Relaxed structures: Ia-3 Lu2O3(100) on Fd-3m La2Sn2O7(100)

1 cell of Lu2O3(100) on 2 of La2Sn2O7(100), with [010] along [001]; the film is strained by +4.5% and +4.5% in the plane and −5.1% along its normal. The learned potential PET-MAD placed the film on the substrate, for up to three pairs of terminations. DFT then relaxed up to 6 Å on each side of the interface, with the rest of the substrate held and the rest of the film rigid, and the same atoms of each slab alone.

The strained slab of Ia-3 Lu2O3(100) alone (64 Lu and 96 O atoms), relaxed in r2SCAN+rVV10:
160
Lattice="7.5693 7.5693 0 -7.5693 7.5693 0 0 0 35.84" pbc="T T F"
O 2.22 5.491 7.19
Lu -1.644 7.577 8.181
Lu 1.786 3.975 8.511
Lu 2.249 7.102 8.455
Lu 2.068 11.351 8.835
O 0.166 7.355 8.886
O 2.022 9.25 9.077
O -0.102 3.725 9.222
O -5.481 5.851 9.297
O -2.136 6.091 9.334
O -1.916 9.205 9.3
O 4.076 7.396 9.502
O -5.293 9.84 9.717
O 2.017 5.519 9.932
O 3.699 11.232 10.033
O 0.365 11.348 9.969
Lu -0.25 5.562 10.447
Lu 0.149 9.25 10.425
Lu 0.262 2.167 10.646
Lu -3.716 5.677 10.646
Lu 3.722 9.211 10.649
Lu -3.43 9.585 10.736
Lu 0.502 13.331 10.721
Lu 3.927 5.869 10.929
O -1.793 1.97 11.515
O -1.58 13.195 11.546
O 0.216 7.383 11.611
O -3.757 7.705 11.598
O -7.144 7.732 11.834
O 0.456 3.748 11.942
O 3.712 3.866 11.88
O 1.925 9.653 11.888
O -1.867 5.464 12.02
O 2.091 12.953 12.014
O -1.611 9.617 12.061
O 3.795 7.511 12.233
Lu 5.938 7.623 12.748
Lu -1.71 7.548 12.768
Lu -1.483 3.564 13.062
Lu -5.275 7.321 13.109
Lu 1.761 7.834 13.098
Lu -1.945 11.567 13.068
Lu 2.062 3.807 13.416
Lu 2.052 11.287 13.388
O -3.398 3.898 14.085
O 2.181 5.897 14.086
O -5.629 9.236 14.086
O -0.049 11.235 14.084
O 5.768 5.974 14.261
O -3.307 7.473 14.259
O -0.141 7.66 14.259
O 5.926 9.159 14.261
O 0.108 3.913 14.647
O -5.632 5.748 14.644
O 2.188 9.385 14.645
O -3.553 11.221 14.645
Lu 0.17 1.89 15.521
Lu -3.615 5.675 15.522
Lu 3.954 5.674 15.521
Lu 0.404 5.919 15.522
Lu -3.849 9.216 15.521
Lu 0.17 9.46 15.522
Lu 4.188 9.702 15.522
Lu -0.063 13 15.521
O -1.597 5.6 16.399
O -7.338 7.436 16.399
O 3.897 7.697 16.397
O -1.847 9.534 16.398
O 1.981 2.191 16.781
O 2.142 5.374 16.782
O 0.48 11.259 16.785
O 3.644 11.444 16.784
O -1.604 2.112 16.956
O -3.832 7.452 16.96
O 0.388 7.682 16.959
O -1.845 13.021 16.957
Lu -1.723 7.566 17.618
Lu 5.847 7.567 17.609
Lu 2.316 7.319 17.947
Lu -5.761 7.816 17.948
Lu -1.976 4.03 17.952
Lu -1.469 11.105 17.954
Lu 2.062 3.783 18.284
Lu 2.063 11.351 18.293
O -0.048 3.665 18.942
O -5.388 5.897 18.945
O 1.94 9.236 18.945
O -3.398 11.467 18.943
O -1.801 5.974 19.12
O 4.263 7.473 19.118
O 7.429 7.66 19.118
O -1.643 9.159 19.119
O -3.553 3.652 19.503
O 1.937 5.748 19.502
O -5.381 9.385 19.503
O 0.108 11.482 19.505
Lu 0.17 1.891 20.381
Lu -0.063 5.431 20.379
Lu -3.615 5.674 20.379
Lu 3.954 5.675 20.381
Lu 3.72 9.216 20.38
Lu 0.17 9.46 20.38
Lu -3.381 9.702 20.38
Lu 0.404 13.488 20.38
O -1.847 1.964 21.257
O 0.231 7.436 21.258
O -3.672 7.697 21.256
O -1.597 13.169 21.257
O 0.48 3.689 21.644
O 3.644 3.875 21.643
O 1.981 9.761 21.639
O 2.142 12.944 21.641
O -1.845 5.451 21.816
O 3.737 7.452 21.819
O -7.182 7.682 21.817
O -1.604 9.682 21.815
Lu -1.73 7.546 22.512
Lu 5.838 7.579 22.495
Lu -1.474 3.542 22.846
Lu -5.25 7.312 22.838
Lu 1.819 7.779 22.83
Lu -2.008 11.591 22.84
Lu 2.074 3.871 23.18
Lu 2.059 11.308 23.191
O -3.419 3.888 23.842
O -5.6 9.283 23.766
O 2.227 5.938 23.859
O 5.757 5.964 23.935
O -0.129 7.63 23.983
O 5.962 9.169 24
O -0.057 11.169 24.045
O -3.342 7.416 24.081
O 0.081 3.973 24.386
O -5.643 5.675 24.448
O 2.192 9.35 24.405
O -3.512 11.199 24.358
Lu 0.264 1.976 25.242
Lu -0.224 13.045 25.171
Lu -3.69 5.58 25.328
Lu 0.126 9.236 25.264
Lu -3.88 9.314 25.261
Lu 4.194 9.547 25.307
Lu 0.644 5.869 25.51
Lu 3.953 5.623 25.574
O -7.35 7.436 25.972
O -1.895 9.234 26.074
O 4.207 7.673 26.211
O 2.2 5.078 26.498
O -1.492 5.542 26.477
O -5.556 9.498 26.558
O 3.817 11.313 26.636
O -1.394 2.163 26.74
O 0.292 7.72 26.743
O -1.67 13.009 26.685
O -3.867 7.043 27.026
Lu -1.721 7.556 27.221
Lu 6.099 7.455 27.347
Lu -5.886 7.732 27.52
Lu -2.007 3.869 27.572
O 0.06 0.099 28.743

The interface (28 La, 64 Lu, 194 O and 28 Sn atoms), relaxed in r2SCAN+rVV10:
314
Lattice="7.5693 7.5693 0 -7.5693 7.5693 0 0 0 53.76" pbc="T T F"
O -5.198 5.312 6.526
O 2.371 5.312 6.526
La 0.355 5.143 7.741
La 0.355 12.713 7.741
Sn -3.867 5.51 7.91
Sn 3.703 5.51 7.91
O -2.212 4.564 8.492
O -2.212 12.133 8.492
O -3.405 7.289 8.597
O 4.165 7.289 8.597
O 0.046 7.038 8.77
O 0.045 14.607 8.77
O -5.069 9.916 9.105
O 2.5 9.916 9.105
O 2.227 5.332 9.232
O 2.227 12.902 9.232
O 0.009 3.722 9.599
O 0.009 11.292 9.599
La -5.524 7.888 9.899
La 2.046 7.888 9.899
La -1.683 7.566 10.228
La 5.886 7.566 10.228
Sn 1.935 3.702 10.435
Sn -1.828 3.844 10.406
Sn 1.935 11.271 10.435
Sn -1.828 11.413 10.406
O -3.681 3.81 11.229
O -3.681 11.38 11.229
O -1.512 2.164 11.487
O -1.533 5.465 11.531
O -3.73 7.596 11.518
O 3.84 7.596 11.518
O -1.512 9.733 11.487
O -1.533 13.034 11.531
O 1.599 2.163 11.719
O 1.599 9.732 11.719
O 1.573 5.165 11.801
O 1.573 12.734 11.801
O -7.564 7.569 12.132
O 0.005 7.569 12.132
La -3.861 5.725 12.916
La 3.709 5.725 12.916
Sn 0.015 1.865 12.987
Sn 0.011 5.699 12.982
La -3.795 9.409 12.968
Sn 0.015 9.435 12.987
La 3.775 9.409 12.968
Sn 0.011 13.269 12.982
O 0 3.785 13.822
O 0 11.354 13.822
O -1.554 1.554 14.3
O 1.554 1.554 14.3
O -3.785 3.785 14.3
O 3.785 3.785 14.3
O -6.015 6.015 14.3
O -1.554 6.015 14.3
O 1.554 6.015 14.3
O 6.015 6.015 14.3
O -1.554 9.124 14.3
O 1.554 9.124 14.3
O -3.785 7.569 14.778
O 3.785 7.569 14.778
La -1.892 3.785 15.638
La 1.892 3.785 15.638
Sn -5.677 7.569 15.638
Sn -1.892 7.569 15.638
Sn 1.892 7.569 15.638
Sn 5.677 7.569 15.638
La -1.892 11.354 15.638
La 1.892 11.354 15.638
O 0 0 16.498
O 0 7.569 16.498
O 0 3.785 16.976
O -5.339 6.015 16.976
O -2.23 6.015 16.976
O 2.23 6.015 16.976
O 5.339 6.015 16.976
O -5.339 9.124 16.976
O -2.23 9.124 16.976
O 2.23 9.124 16.976
O 5.339 9.124 16.976
O 0 11.354 16.976
O -3.785 3.785 17.454
O 3.785 3.785 17.454
La 0 1.892 18.314
Sn -3.785 5.677 18.314
La 0 5.677 18.314
Sn 3.785 5.677 18.314
Sn -3.785 9.462 18.314
La 0 9.462 18.314
Sn 3.785 9.462 18.314
La 0 13.246 18.314
O -3.785 7.569 19.174
O 3.785 7.569 19.174
O 0 0 19.652
O -2.23 2.23 19.652
O 2.23 2.23 19.652
O -5.339 5.339 19.652
O -2.23 5.339 19.652
O 2.23 5.339 19.652
O 5.339 5.339 19.652
O 0 7.569 19.652
O -2.23 9.8 19.652
O 2.23 9.8 19.652
O 0 3.785 20.13
O 0 11.354 20.13
Sn -1.885 3.763 20.996
Sn 1.916 3.775 20.987
La -5.643 7.634 20.98
La -1.938 7.65 21.031
La 1.915 7.609 20.964
La 5.659 7.644 20.983
Sn -1.902 11.336 20.972
Sn 1.893 11.345 20.966
O 3.788 11.306 21.808
O -3.776 11.355 21.781
O -1.46 2.203 22.299
O 1.593 2.21 22.278
O 3.788 7.553 22.275
O 1.528 9.833 22.307
O -1.555 12.929 22.257
O 1.553 12.916 22.347
O -1.67 5.387 22.374
O 1.626 5.4 22.372
O -3.835 7.58 22.352
O -1.537 9.921 22.477
O -0.044 7.65 22.696
O -7.396 7.541 22.903
Sn -0.012 5.781 23.468
La -3.88 5.515 23.581
La 3.901 5.537 23.589
Sn -0.073 13.214 23.55
Sn 0.134 1.884 23.674
Sn 0.046 9.513 23.747
La 3.618 9.374 23.773
La -3.824 9.279 24.069
O -0.073 3.885 24.157
O 0.333 11.515 24.574
O -2.913 7.042 24.893
O 1.567 8.979 24.92
O 6.029 9.005 24.927
O -1.472 13.618 24.959
O 1.599 1.898 25.104
O 3.738 3.825 25.119
O 3.709 7.357 25.088
O 3.692 11.327 25.202
O -1.356 9.237 25.296
O 0.033 6.354 25.374
La -1.524 3.719 25.879
Sn 5.46 7.585 26.326
La -1.549 11.5 26.339
Sn -1.606 7.386 26.391
Lu 1.946 7.503 26.491
Lu 2.222 3.573 26.805
Lu 2.121 11.308 26.83
O -2.128 5.568 27.312
O -5.642 5.783 27.47
O -1.73 1.758 27.638
O 3.888 7.429 27.575
O 2.071 9.29 27.614
O -1.447 13.689 27.624
O -0.004 3.858 27.659
O -0.024 7.587 27.708
O -2.985 8.065 27.691
O -3.329 11.287 27.736
O 2.126 5.551 27.838
O 0.176 11.232 27.995
O -5.486 9.635 28.242
O 3.661 11.354 28.32
Lu -3.922 6.229 28.625
Lu -1.955 3.894 28.744
Lu 4.206 5.612 28.891
Lu 3.773 9.119 28.884
Lu 0.292 13.26 28.918
Lu 0.2 2.033 29.01
Lu 0.359 5.764 28.956
Lu 0.405 9.301 29.044
Lu -3.542 9.591 29.079
O -7.277 7.706 29.944
O -1.833 5.529 30
O -1.523 9.614 30.012
O 3.857 7.381 30.146
O -1.857 2.278 30.293
O 0.468 3.891 30.302
O 2.124 9.707 30.323
O 1.996 13.015 30.279
O 3.706 3.84 30.356
O 0.404 7.425 30.427
O -3.792 7.713 30.364
O -1.549 13.097 30.379
Lu -1.704 7.609 31.138
Lu 5.891 7.566 31.143
Lu -5.684 7.308 31.47
Lu -1.926 11.206 31.482
Lu 2.315 7.854 31.561
Lu -1.379 4.059 31.652
Lu 2.128 11.398 31.748
Lu 2.149 3.83 31.809
O -3.335 3.703 32.501
O 2.005 5.934 32.504
O -5.324 9.273 32.503
O 0.015 11.505 32.502
O -1.582 6.011 32.678
O 7.493 7.51 32.676
O 4.327 7.698 32.676
O -1.74 9.196 32.678
O 0.17 3.689 33.062
O -5.32 5.786 33.061
O 1.998 9.423 33.062
O -3.491 11.52 33.064
Lu 0.466 1.684 33.938
Lu -3.32 5.468 33.938
Lu 0.232 5.712 33.938
Lu 3.783 5.957 33.939
Lu -3.553 9.497 33.938
Lu 4.016 9.498 33.94
Lu -0.002 9.74 33.939
Lu 0.232 13.282 33.939
O -1.536 2.002 34.815
O -3.614 7.473 34.816
O 0.289 7.735 34.815
O -1.786 13.207 34.816
O 2.205 2.229 35.198
O 2.044 5.412 35.199
O 3.706 11.296 35.202
O 0.542 11.482 35.201
O -1.538 5.489 35.374
O -7.12 7.49 35.377
O 3.799 7.72 35.376
O -1.779 9.719 35.373
Lu -1.661 7.605 36.027
Lu 5.909 7.604 36.035
Lu -1.914 3.573 36.371
Lu 1.87 7.356 36.364
Lu -5.192 7.853 36.366
Lu -1.407 11.637 36.369
Lu 2.124 3.82 36.702
Lu 2.123 11.389 36.71
O 0.015 3.936 37.36
O -5.565 5.934 37.362
O 2.246 9.273 37.362
O -3.335 11.272 37.359
O 5.987 6.011 37.537
O -0.077 7.51 37.535
O -3.243 7.698 37.535
O 5.83 9.196 37.536
O -3.491 3.951 37.922
O 2.249 5.786 37.92
O -5.571 9.423 37.92
O 0.17 11.258 37.92
Lu -0.002 2.171 38.797
Lu 4.25 5.468 38.796
Lu 0.232 5.712 38.798
Lu -3.787 5.956 38.797
Lu 0.466 9.254 38.797
Lu -3.553 9.498 38.798
Lu 4.016 9.497 38.797
Lu 0.232 13.281 38.796
O -1.786 5.637 39.674
O 3.955 7.473 39.675
O -7.28 7.735 39.673
O -1.536 9.571 39.674
O 3.706 3.727 40.061
O 0.542 3.912 40.06
O 2.205 9.798 40.056
O 2.044 12.981 40.058
O -1.779 2.15 40.232
O 0.449 7.49 40.236
O -3.771 7.72 40.235
O -1.538 13.058 40.233
Lu -1.652 7.616 40.912
Lu 5.916 7.583 40.929
Lu 2.367 7.816 41.247
Lu -1.375 4.059 41.257
Lu -5.702 7.35 41.256
Lu -1.91 11.149 41.263
Lu 2.112 3.908 41.597
Lu 2.127 11.346 41.608
O -5.352 9.321 42.184
O 1.959 5.975 42.276
O 0.036 11.495 42.26
O -1.571 6.002 42.352
O 4.315 7.667 42.4
O -1.776 9.207 42.417
O -3.326 3.637 42.463
O -0.041 15.023 42.498
O 0.129 3.667 42.775
O 1.994 9.387 42.822
O -3.464 11.58 42.803
O -5.31 5.712 42.866
Lu -3.159 5.513 43.588
Lu 0.497 1.782 43.678
Lu 4.06 9.273 43.681
Lu -3.647 9.583 43.659
Lu -0.007 9.585 43.724
Lu 0.307 13.187 43.745
Lu 3.542 5.906 43.927
Lu 0.233 5.661 43.991
O -3.602 7.474 44.389
O -1.488 1.702 44.491
O -0.021 7.71 44.628
O 1.986 5.116 44.915
O -1.891 13.149 44.895
O -5.397 9.535 44.976
O -1.713 5.477 45.102
O 0.369 11.351 45.053
O 3.894 7.757 45.16
O -1.989 9.769 45.157
O 0.484 14.65 45.444
Lu 5.908 7.594 45.638
Lu -1.913 7.493 45.764
Lu -5.066 7.77 45.937
Lu -1.376 11.476 45.989
O -3.443 7.705 47.16

The strained slab of Ia-3 Lu2O3(100) alone (64 Lu and 96 O atoms), relaxed in r2SCAN+rVV10:
160
Lattice="7.5693 7.5693 0 -7.5693 7.5693 0 0 0 35.84" pbc="T T F"
O 3.62 5.939 7.197
O 3.617 9.528 7.196
Lu 3.618 7.733 8.216
Lu 3.399 4.362 8.383
Lu 3.839 11.104 8.382
Lu -3.951 7.733 8.725
O -4.337 5.59 9.017
O -3.565 9.875 9.017
O -1.923 3.851 9.324
O 1.591 4.046 9.324
O 1.668 7.658 9.301
O 5.569 7.808 9.3
O -2.331 7.548 9.913
O -5.571 7.918 9.913
O 3.706 5.67 9.989
O 3.531 9.796 9.989
Lu -1.976 2.017 10.503
Lu 1.644 5.88 10.503
Lu 1.901 2.396 10.618
Lu -2.232 5.5 10.619
Lu -5.706 5.926 10.691
Lu 5.55 6.284 10.699
Lu 1.688 9.183 10.7
Lu -2.195 9.54 10.691
O -0.009 1.992 11.523
O -0.323 5.905 11.523
O 1.737 11.437 11.471
O -2.068 11.598 11.471
O -0.266 9.378 11.827
O -0.066 13.657 11.826
O -4.035 6.103 11.903
O -3.866 9.362 11.902
O 2.033 7.571 11.986
O 5.205 7.895 11.986
O -2.249 3.86 12.11
O 1.918 4.036 12.11
Lu -0.166 11.518 12.624
Lu -0.166 3.948 12.746
Lu -0.407 0.452 13.046
Lu 0.075 7.444 13.046
Lu -3.704 11.296 13.047
Lu 3.372 11.74 13.048
Lu -3.95 7.733 13.405
Lu 3.619 7.734 13.447
O 3.502 5.623 14.055
O -6.066 7.612 14.057
O -1.835 7.853 14.058
O 3.735 9.842 14.056
O -0.259 2.365 14.23
O -0.072 5.531 14.23
O -1.758 11.44 14.232
O 1.427 11.597 14.232
O -3.819 5.78 14.618
O 5.585 7.609 14.615
O 1.653 7.859 14.616
O -4.081 9.687 14.616
Lu 1.484 1.823 15.492
Lu -2.057 2.056 15.493
Lu 5.268 5.608 15.492
Lu -5.842 5.842 15.492
Lu 1.728 5.842 15.493
Lu -1.813 6.075 15.493
Lu -2.058 9.626 15.492
Lu 1.97 9.86 15.493
O 1.801 3.824 16.369
O -2.132 4.074 16.37
O -0.035 9.569 16.369
O -0.297 13.472 16.37
O 3.526 6.151 16.756
O -5.541 7.653 16.752
O -2.358 7.814 16.753
O 3.712 9.316 16.755
O -0.28 1.84 16.931
O -0.05 6.059 16.93
O -2.281 11.396 16.928
O 1.949 11.637 16.927
Lu -0.166 3.949 17.589
Lu -0.165 11.519 17.581
Lu 3.373 4.202 17.925
Lu -0.414 7.988 17.918
Lu 3.867 11.265 17.923
Lu 0.083 15.05 17.92
Lu -3.95 7.733 18.256
Lu 3.619 7.734 18.264
O -4.067 5.623 18.913
O 1.504 7.612 18.916
O 5.734 7.853 18.916
O -3.834 9.842 18.914
O -1.758 3.87 19.091
O 1.427 4.028 19.09
O -0.259 9.934 19.089
O -0.072 13.1 19.089
O 3.75 5.78 19.476
O -1.984 7.609 19.474
O -5.916 7.859 19.474
O 3.489 9.687 19.474
Lu -2.058 2.057 20.35
Lu 1.97 2.291 20.351
Lu -2.302 5.608 20.35
Lu -5.841 5.842 20.352
Lu 1.727 5.842 20.351
Lu 5.756 6.075 20.351
Lu 1.484 9.392 20.351
Lu -2.058 9.626 20.352
O -0.035 1.999 21.227
O -0.297 5.902 21.229
O 1.801 11.393 21.228
O -2.132 11.644 21.228
O -4.043 6.151 21.615
O 2.028 7.653 21.61
O 5.211 7.814 21.612
O -3.858 9.316 21.614
O -2.281 3.826 21.787
O 1.949 4.068 21.786
O -0.28 9.409 21.79
O -0.05 13.629 21.789
Lu -0.164 11.517 22.424
Lu -0.165 3.948 22.467
Lu -4.186 4.224 22.818
Lu 0.078 7.514 22.825
Lu 7.164 7.953 22.822
Lu -3.712 11.239 22.816
Lu -3.95 7.732 23.112
Lu 3.622 7.733 23.23
O -6.03 7.636 23.764
O -1.869 7.827 23.762
O -1.751 11.366 23.896
O 1.421 11.665 23.898
O -0.252 2.32 23.994
O -0.076 5.575 23.995
O 3.509 5.596 24.048
O 3.733 9.871 24.047
O -3.782 5.763 24.35
O 5.526 7.635 24.401
O 1.719 7.832 24.403
O -4.117 9.701 24.351
Lu -1.938 2.123 25.219
Lu 1.612 5.77 25.219
Lu 1.778 10.045 25.199
Lu -2.106 12.981 25.198
Lu 1.568 1.718 25.288
Lu -1.895 6.173 25.286
Lu -5.74 5.788 25.403
Lu -2.16 9.67 25.404
O -0.086 9.443 25.895
O -0.245 13.588 25.898
O 1.509 3.767 26.01
O -1.83 4.128 26.011
O -5.663 7.638 26.592
O -2.235 7.821 26.593
O -2.133 11.449 26.617
O 1.807 11.579 26.619
O -0.55 1.793 26.922
O 0.232 6.104 26.924
Lu -0.16 3.946 27.169
Lu -0.397 8.137 27.52
Lu 0.071 14.89 27.52
Lu -0.161 11.513 27.726
O -0.144 9.698 28.735
O -0.172 13.327 28.737
